Relaxed structures: TaSi2 on ZnS(001)

The contact is strained to fit the semiconductor's face, in one or more orientations, and the learned potential PET-MAD chose the terminations. DFT then relaxed each cell, with the semiconductor's middle held.

A periodic cell with two interfaces (S73Si56Ta36Zn63), relaxed in r2SCAN:
228
Lattice="7.6198 7.6198 0 -7.6198 7.6198 0 5.9257 0.589 35.9172" pbc="T T T"
S 0 1.905 0.673
S -3.81 5.715 0.673
S 0 5.715 0.673
S 3.81 5.715 0.673
S -3.81 9.525 0.673
S 0 9.525 0.673
S 3.81 9.525 0.673
S 0 13.335 0.673
Zn 1.905 1.905 2.021
Zn -1.905 5.715 2.021
Zn 1.905 5.715 2.021
Zn 5.715 5.715 2.021
Zn -1.905 9.525 2.021
Zn 1.905 9.525 2.021
Zn 5.715 9.525 2.021
Zn 1.905 13.335 2.021
S -1.905 3.81 3.368
S 1.905 3.81 3.368
S -5.715 7.62 3.368
S -1.905 7.62 3.368
S 1.905 7.62 3.368
S 5.715 7.62 3.368
S -1.905 11.43 3.368
S 1.905 11.43 3.368
Zn 0 3.81 4.715
Zn 3.81 3.81 4.715
Zn -3.81 7.62 4.715
Zn 0 7.62 4.715
Zn 3.81 7.62 4.715
Zn 7.62 7.62 4.715
Zn 0 11.43 4.715
Zn 3.81 11.43 4.715
S -0.013 1.899 6.03
S 0.025 5.72 6.048
S -3.83 9.523 6.045
S -0.03 9.517 6.027
S -3.773 5.718 6.057
S 3.806 5.725 6.071
S 3.817 9.517 6.055
S -0.06 13.338 6.054
Zn 1.876 9.343 7.348
Zn 1.885 13.369 7.293
Zn 1.872 2.035 7.407
Zn -1.845 5.707 7.403
Zn 5.735 9.381 7.43
Zn -1.925 9.632 7.39
Zn 1.915 5.71 7.503
Zn 5.652 5.755 7.545
S 1.774 11.385 8.577
S -1.95 3.759 8.706
S -5.603 7.633 8.662
S 1.855 3.825 8.8
S 2.077 7.614 8.821
S -1.775 7.666 8.771
S -2.171 11.405 8.805
S 5.752 7.638 8.909
Zn -0.179 11.702 9.661
Zn 3.671 11.293 9.8
Zn -3.702 7.515 9.96
Zn 0.188 7.827 9.959
Zn 7.751 7.762 9.963
Zn -0.033 3.835 10.07
S 3.555 13.177 11.187
S -0.189 13.233 11.421
S 0.497 1.968 11.475
S 3.6 9.706 11.518
S 2.604 5.41 11.713
S -0.803 5.375 11.76
S -4.049 8.735 11.998
S 0.366 8.842 12.1
Zn 5.214 8.582 12.542
Ta 2.394 3.273 12.684
Ta 4.904 11.526 12.694
Ta -0.14 11.146 12.813
Ta 1.056 6.434 13.329
Ta 6.247 6.35 13.431
Ta 3.567 14.097 13.433
Si -0.177 4.216 13.819
Si 4.914 4.221 13.785
Ta 2.271 9.321 13.764
Ta 7.449 9.298 13.847
Si 2.21 11.915 13.829
Ta -2.704 9.324 13.902
Si 3.644 7.124 14.222
Si -1.527 7.121 14.431
Si 8.701 7.102 14.43
Si 2.471 4.922 14.893
Si 5.01 10.064 14.905
Si 2.431 2.37 15.03
Si -0.054 12.561 15.011
Si 4.969 12.618 14.999
Si -0.087 10.019 15.073
Si 1.127 7.908 15.627
Si -3.967 7.929 15.698
Si 6.197 7.923 15.651
Si 4.812 3.137 16.107
Ta -0.114 5.697 16.079
Ta 4.922 5.725 16.085
Si 2.29 10.743 16.057
Si 7.358 10.721 16.098
Ta 2.425 13.327 16.172
Ta 3.64 8.596 16.7
Ta -1.447 8.594 16.787
Ta 8.718 8.584 16.792
Ta 2.354 3.842 17.293
Si 2.306 6.426 17.301
Ta -0.174 11.465 17.337
Ta 4.892 11.473 17.311
Si -2.808 6.441 17.387
Si 7.352 6.435 17.369
Si 1.124 9.293 17.847
Si 6.185 9.285 17.846
Si 3.657 1.679 17.883
Si -0.061 7.112 18.424
Si 4.977 7.127 18.426
Si -0.09 4.594 18.474
Si 5.002 4.608 18.482
Si 2.46 12.225 18.524
Si 2.452 14.74 18.482
Si 1.106 2.437 19.105
Si 3.654 10.046 19.078
Si -1.422 10.051 19.105
Si 2.275 5.275 19.578
Si 7.345 5.299 19.613
Ta 2.385 7.85 19.589
Si 4.806 12.911 19.615
Ta -2.706 7.869 19.657
Ta 7.41 7.882 19.656
Ta 3.642 3.152 20.202
Ta 1.101 10.767 20.201
Ta 6.155 10.752 20.186
Ta -0.138 5.993 20.792
Ta 4.916 6.017 20.798
Si -0.245 8.579 20.807
Si 4.808 8.595 20.854
Si 9.898 8.605 20.875
Ta 2.375 13.65 20.86
Si 1.159 3.815 21.322
Si 6.188 3.83 21.334
Si 3.62 11.458 21.324
Si 2.472 9.24 21.829
Si 4.998 1.751 21.913
Si 7.487 9.347 21.918
Si 2.483 6.681 21.957
Si 7.455 6.834 22.072
Si -2.607 6.852 22.057
Si 6.057 12.226 22.436
Si 0.997 12.294 22.612
Si 3.726 4.607 22.679
Ta -0.043 9.977 23.012
Si -0.198 7.429 23.137
Si 4.675 7.421 23.135
Si 9.737 7.468 23.128
Ta 4.85 10.028 23.128
Ta 2.463 2.375 23.175
Ta 1.065 5.243 23.59
Ta 6.16 5.297 23.636
Ta 3.575 13.055 23.637
Si 2.43 10.752 24.037
Ta 2.221 8.175 24.128
Ta -2.465 8.432 24.185
Ta 7.154 8.412 24.207
Si 6.425 12.275 24.745
S 8.396 10.536 24.794
S 6.327 2.952 25.106
S 3.292 1.657 25.445
S 5.229 13.955 25.542
S 9.644 6.032 25.734
S 2.124 6.233 25.73
S 5.648 10.285 25.658
S 6.062 6.594 25.75
S 2.141 9.859 26.055
Zn 4.099 6.396 27.01
Zn 7.848 10.099 27.04
Zn 0.076 10.247 27.002
Zn 7.868 6.235 27.122
Zn 3.92 2.566 27.335
Zn 0.486 6.339 27.285
Zn 4.004 10.165 27.332
Zn 3.645 13.943 27.275
S 7.864 8.239 28.428
S 0.125 8.275 28.428
S 7.822 11.992 28.438
S 7.791 4.386 28.524
S 4.037 4.496 28.463
S 4.042 8.183 28.532
S 11.638 8.219 28.584
S 4.014 12.058 28.6
Zn 2.08 8.224 29.834
Zn 2.117 4.399 29.863
Zn 5.918 4.401 29.885
Zn -1.697 8.196 29.89
Zn 5.969 8.207 29.852
Zn 9.713 8.216 29.88
Zn 2.077 12.009 29.883
Zn 5.94 12.024 29.885
S 5.926 2.494 31.203
S 2.116 6.304 31.203
S 5.926 6.304 31.203
S 9.736 6.304 31.203
S 2.116 10.114 31.203
S 5.926 10.114 31.203
S 9.736 10.114 31.203
S 5.926 13.924 31.203
Zn 4.021 2.494 32.55
Zn 0.211 6.304 32.55
Zn 4.021 6.304 32.55
Zn 7.831 6.304 32.55
Zn 0.211 10.114 32.55
Zn 4.021 10.114 32.55
Zn 7.831 10.114 32.55
Zn 4.021 13.924 32.55
S 4.021 4.399 33.897
S 7.831 4.399 33.897
S 0.211 8.209 33.897
S 4.021 8.209 33.897
S 7.831 8.209 33.897
S 11.64 8.209 33.897
S 4.021 12.019 33.897
S 7.831 12.019 33.897
Zn 2.116 4.399 35.244
Zn 5.926 4.399 35.244
Zn -1.694 8.209 35.244
Zn 2.116 8.209 35.244
Zn 5.926 8.209 35.244
Zn 9.736 8.209 35.244
Zn 2.116 12.019 35.244
Zn 5.926 12.019 35.244

A periodic cell with two interfaces (S54Si54Ta33Zn48), relaxed in r2SCAN:
189
Lattice="7.6198 0 0 0 11.4297 0 3.7735 0.0083 37.8755" pbc="T T T"
S 3.81 1.905 0.673
S 7.62 1.905 0.673
S 3.81 5.715 0.673
S 7.62 5.715 0.673
S 3.81 9.525 0.673
S 7.62 9.525 0.673
Zn 1.905 1.905 2.021
Zn 5.715 1.905 2.021
Zn 1.905 5.715 2.021
Zn 5.715 5.715 2.021
Zn 1.905 9.525 2.021
Zn 5.715 9.525 2.021
S 1.905 0 3.368
S 5.715 0 3.368
S 1.905 3.81 3.368
S 5.715 3.81 3.368
S 1.905 7.62 3.368
S 5.715 7.62 3.368
Zn 3.81 0 4.715
Zn 7.62 0 4.715
Zn 3.81 3.81 4.715
Zn 7.62 3.81 4.715
Zn 3.81 7.62 4.715
Zn 7.62 7.62 4.715
S 3.811 1.911 6.047
S 7.63 1.916 6.047
S 3.792 5.704 6.047
S 7.611 5.71 6.047
S 3.795 9.529 6.066
S 7.628 9.521 6.066
Zn 1.913 1.93 7.4
Zn 5.716 1.941 7.383
Zn 1.888 5.691 7.4
Zn 5.705 5.679 7.383
Zn 5.711 9.525 7.401
Zn 1.901 9.525 7.451
S 5.816 0.036 8.694
S 5.599 7.585 8.693
S 1.934 0.047 8.755
S 1.896 3.81 8.785
S 5.708 3.81 8.768
S 1.86 7.574 8.754
Zn 3.904 0.079 9.98
Zn 7.509 7.54 9.98
Zn 7.62 3.66 10.146
Zn 3.794 3.961 10.143
Zn 7.664 0.139 10.153
Zn 3.75 7.485 10.151
S 7.533 9.489 11.212
S 3.876 9.562 11.216
S 4.192 1.968 11.383
S 7.203 5.651 11.383
S 3.547 5.718 11.645
S 7.855 1.903 11.652
Ta 5.871 2.185 13.341
Ta 5.516 5.439 13.34
Ta 2.885 1.576 13.423
Ta 8.498 6.049 13.425
Ta 8.024 9.201 13.463
Ta 3.36 9.851 13.462
Si 1.882 3.812 14.129
Si 6.948 0.012 14.183
Si 4.436 7.61 14.184
Si 4.181 3.502 14.701
Si 7.204 4.122 14.702
Si 4.638 0.349 14.761
Si 6.746 7.275 14.762
Si 2.147 7.947 14.787
Si 1.617 11.106 14.786
Ta 8.226 1.912 15.539
Ta 3.157 5.711 15.539
Ta 5.691 9.527 15.494
Si 3.013 1.641 16.14
Si 5.811 2.19 16.096
Si 5.573 5.433 16.096
Si 8.37 5.982 16.142
Si 8.094 9.255 16.182
Si 3.289 9.798 16.182
Si 6.951 0.003 16.767
Si 1.881 3.812 16.76
Si 4.431 7.62 16.767
Ta 4.608 0.321 17.637
Ta 4.236 3.506 17.617
Ta 7.146 4.118 17.618
Ta 6.774 7.303 17.637
Ta 2.079 7.923 17.645
Ta 9.304 11.131 17.645
Si 8.229 1.913 18.319
Si 3.153 5.71 18.32
Si 5.691 9.527 18.323
Si 2.923 1.577 19.07
Si 5.912 2.241 19.068
Si 5.47 5.382 19.068
Si 8.459 6.046 19.071
Si 8.006 9.19 19.071
Si 3.376 9.863 19.071
Ta 9.501 3.812 19.679
Ta 4.421 7.621 19.667
Ta 6.961 11.432 19.667
Si 4.581 0.277 20.387
Si 4.259 3.539 20.39
Si 7.123 4.084 20.39
Si 6.801 7.346 20.387
Si 2.046 7.891 20.393
Si 9.336 11.162 20.393
Si 8.23 1.908 20.987
Si 3.152 5.716 20.987
Si 5.691 9.527 20.975
Ta 8.031 9.199 21.841
Ta 3.351 9.854 21.84
Ta 2.954 1.587 21.853
Ta 5.889 2.234 21.85
Ta 5.492 5.39 21.851
Ta 8.428 6.037 21.852
Si 4.435 7.624 22.549
Si 6.947 11.429 22.549
Si 9.5 3.812 22.558
Si 4.633 0.369 23.338
Si 4.214 3.451 23.347
Si 7.168 4.172 23.347
Si 6.749 7.254 23.337
Si 9.733 7.975 23.306
Si 9.269 11.078 23.306
Ta 8.198 1.894 23.827
Ta 3.183 5.729 23.828
Ta 5.692 9.527 23.797
Si 8.046 9.239 24.605
Si 3.338 9.813 24.604
Si 2.915 1.643 24.673
Si 5.512 5.481 24.748
Si 8.467 5.979 24.675
Si 5.869 2.144 24.75
Si 9.499 3.811 25.125
Si 4.509 7.667 25.165
Si 6.874 11.387 25.167
Ta 9.763 8.039 26.045
Ta 9.242 11.009 26.044
Ta 4.454 0.348 26.064
Ta 4.226 3.525 26.067
Ta 7.152 4.101 26.069
Ta 6.927 7.277 26.063
S 7.764 2.005 27.648
S 3.592 5.632 27.643
S 7.78 9.349 27.639
S 3.588 9.707 27.64
S 3.922 1.918 27.934
S 7.44 5.709 27.938
Zn 5.686 9.533 28.981
Zn 5.976 1.931 29.123
Zn 9.495 1.976 29.149
Zn 5.381 5.708 29.119
Zn 9.487 5.656 29.15
Zn 9.492 9.53 29.261
S 5.625 7.663 30.4
S 5.735 11.404 30.401
S 9.495 0.044 30.49
S 5.678 3.82 30.478
S 9.49 3.816 30.541
S 9.485 7.589 30.492
Zn 3.82 0.012 31.794
Zn 3.793 3.808 31.836
Zn 7.565 3.828 31.835
Zn 3.77 7.634 31.829
Zn 7.539 7.624 31.794
Zn 7.59 11.432 31.828
S 3.774 1.913 33.161
S 7.583 1.913 33.161
S 3.774 5.723 33.161
S 7.583 5.723 33.161
S 3.774 9.533 33.161
S 7.583 9.533 33.161
Zn 5.678 1.913 34.508
Zn 9.488 1.913 34.508
Zn 5.678 5.723 34.508
Zn 9.488 5.723 34.508
Zn 5.678 9.533 34.508
Zn 9.488 9.533 34.508
S 5.678 0.008 35.855
S 9.488 0.008 35.855
S 5.678 3.818 35.855
S 9.488 3.818 35.855
S 5.678 7.628 35.855
S 9.488 7.628 35.855
Zn 3.774 0.008 37.202
Zn 7.583 0.008 37.202
Zn 3.774 3.818 37.202
Zn 7.583 3.818 37.202
Zn 3.774 7.628 37.202
Zn 7.583 7.628 37.202

A periodic cell with two interfaces (S54Si55Ta32Zn48), relaxed in r2SCAN:
189
Lattice="7.6198 0 0 0 11.4297 0 -2.1264 4.2233 37.8611" pbc="T T T"
S 0 1.905 0.673
S 3.81 1.905 0.673
S 0 5.715 0.673
S 3.81 5.715 0.673
S 0 9.525 0.673
S 3.81 9.525 0.673
Zn 1.905 1.905 2.021
Zn 5.715 1.905 2.021
Zn 1.905 5.715 2.021
Zn 5.715 5.715 2.021
Zn 1.905 9.525 2.021
Zn 5.715 9.525 2.021
S 1.905 3.81 3.368
S 5.715 3.81 3.368
S 1.905 7.62 3.368
S 5.715 7.62 3.368
S 1.905 11.43 3.368
S 5.715 11.43 3.368
Zn 0 3.81 4.715
Zn 3.81 3.81 4.715
Zn 0 7.62 4.715
Zn 3.81 7.62 4.715
Zn 0 11.43 4.715
Zn 3.81 11.43 4.715
S 0.004 1.897 6.054
S 3.828 1.892 6.056
S -0.016 5.71 6.07
S 3.824 5.719 6.069
S -0.021 9.537 6.056
S 3.804 9.532 6.054
Zn 1.911 1.87 7.378
Zn 5.729 1.878 7.405
Zn 1.904 5.715 7.389
Zn 1.896 9.559 7.378
Zn 5.698 9.551 7.406
Zn 5.714 5.714 7.452
S 2.016 3.776 8.687
S 1.79 7.653 8.687
S 5.763 3.763 8.763
S 5.663 7.666 8.762
S 1.902 11.429 8.772
S 5.713 11.43 8.807
Zn 0.115 3.759 9.987
Zn 3.691 7.672 9.987
Zn 3.867 3.675 10.132
Zn -0.06 7.753 10.131
Zn 0.001 11.313 10.155
Zn 3.803 11.545 10.153
S 0.082 5.706 11.212
S 3.721 5.723 11.211
S 0.429 1.873 11.38
S 3.375 9.557 11.38
S 4.042 1.904 11.647
S -0.24 9.523 11.647
Ta 2.062 1.627 13.374
Ta 6.777 2.209 13.432
Ta -0.48 5.409 13.45
Ta 4.285 6.013 13.449
Ta 4.649 9.216 13.43
Ta 1.742 9.8 13.375
Si 4.411 1.909 14.386
Si 1.902 5.71 14.353
Si -0.607 9.517 14.386
Si 3.371 11.169 14.716
Si 0.432 11.687 14.715
Si 0.801 3.539 14.784
Si 5.495 4.056 14.787
Si 5.932 7.367 14.784
Si 3.003 7.885 14.777
Ta 3.157 3.811 15.646
Ta 0.65 7.614 15.647
Ta 5.712 11.427 15.596
Si 1.701 9.898 16.125
Si 2.103 12.959 16.125
Si -0.852 2.253 16.159
Si -0.426 5.353 16.179
Si 4.229 6.073 16.179
Si 4.658 9.168 16.155
Si 4.437 1.898 16.922
Si 1.902 5.709 16.938
Si -0.632 9.531 16.924
Ta 0.824 3.478 17.632
Ta 5.516 4.118 17.641
Ta 5.916 7.304 17.635
Ta 2.971 7.947 17.623
Ta 3.37 11.107 17.614
Ta 0.434 11.749 17.624
Si 3.169 3.805 18.486
Si 0.633 7.619 18.49
Si 5.71 11.431 18.483
Si -0.799 2.16 19.087
Si -0.472 5.448 19.081
Si 4.284 5.975 19.083
Si 4.603 9.261 19.07
Si 1.741 9.795 19.07
Si 2.067 13.063 19.073
Ta 1.902 5.712 19.802
Ta -0.639 9.525 19.795
Ta 4.444 13.335 19.802
Si 0.855 3.469 20.405
Si 5.494 4.146 20.395
Si 5.937 7.278 20.389
Si 2.939 7.962 20.383
Si 3.404 11.088 20.388
Si 0.412 11.762 20.391
Si 3.171 3.802 21.142
Si 0.624 7.618 21.142
Si 5.718 11.432 21.148
Ta 4.245 6.018 21.826
Ta 4.636 9.21 21.822
Ta 1.7 9.834 21.83
Ta 2.104 13.01 21.829
Ta -0.449 5.399 21.862
Ta -0.809 13.632 21.877
Si 1.902 5.72 22.669
Si -0.647 9.537 22.715
Si 4.449 13.332 22.705
Si 0.807 3.529 23.301
Si 5.573 4.053 23.301
Si 5.843 7.33 23.297
Si 3.006 7.897 23.278
Si 3.332 11.177 23.308
Si 0.502 11.704 23.318
Ta 3.19 3.847 23.959
Ta 0.61 7.584 23.953
Ta 5.754 11.47 24.038
Si 4.702 9.198 24.55
Si 1.661 9.833 24.569
Si -0.419 5.353 24.673
Si 4.145 6.097 24.675
Si 2.061 13.063 24.685
Si -0.72 13.769 24.842
Si 4.363 13.37 25.204
Si 1.865 5.681 25.349
Si -0.592 9.472 25.329
Ta 5.451 4.179 26.004
Ta 5.838 7.3 25.988
Ta 2.924 8.059 25.996
Ta 3.421 11.014 26.023
Ta 0.498 11.667 26.07
Si 5.676 11.827 26.914
S 4.736 9.131 27.439
S 1.935 6.235 27.622
S 1.777 9.945 27.646
S 1.509 13.528 27.687
S 5.648 5.814 27.914
S 5.504 13.908 27.902
Zn -0.39 10.5 28.616
Zn 3.392 13.628 28.993
Zn 0.017 6.26 29.105
Zn 3.658 5.999 29.175
Zn -0.125 13.882 29.214
Zn 3.465 9.814 29.315
S -0.235 8.244 30.268
S 3.588 4.085 30.455
S -0.139 4.361 30.493
S 3.554 7.886 30.549
S 3.59 11.789 30.464
S -0.257 11.905 30.482
Zn 1.733 4.225 31.837
Zn 5.517 4.224 31.784
Zn 1.566 8.04 31.774
Zn 5.568 8.034 31.754
Zn 1.668 11.833 31.798
Zn 5.481 11.84 31.821
S 1.684 6.128 33.147
S 5.493 6.128 33.147
S 1.684 9.938 33.147
S 5.493 9.938 33.147
S 1.684 13.748 33.147
S 5.493 13.748 33.147
Zn -0.222 6.128 34.494
Zn 3.588 6.128 34.494
Zn -0.222 9.938 34.494
Zn 3.588 9.938 34.494
Zn -0.222 13.748 34.494
Zn 3.588 13.748 34.494
S -0.222 4.223 35.841
S 3.588 4.223 35.841
S -0.222 8.033 35.841
S 3.588 8.033 35.841
S -0.222 11.843 35.841
S 3.588 11.843 35.841
Zn 1.684 4.223 37.188
Zn 5.493 4.223 37.188
Zn 1.684 8.033 37.188
Zn 5.493 8.033 37.188
Zn 1.684 11.843 37.188
Zn 5.493 11.843 37.188
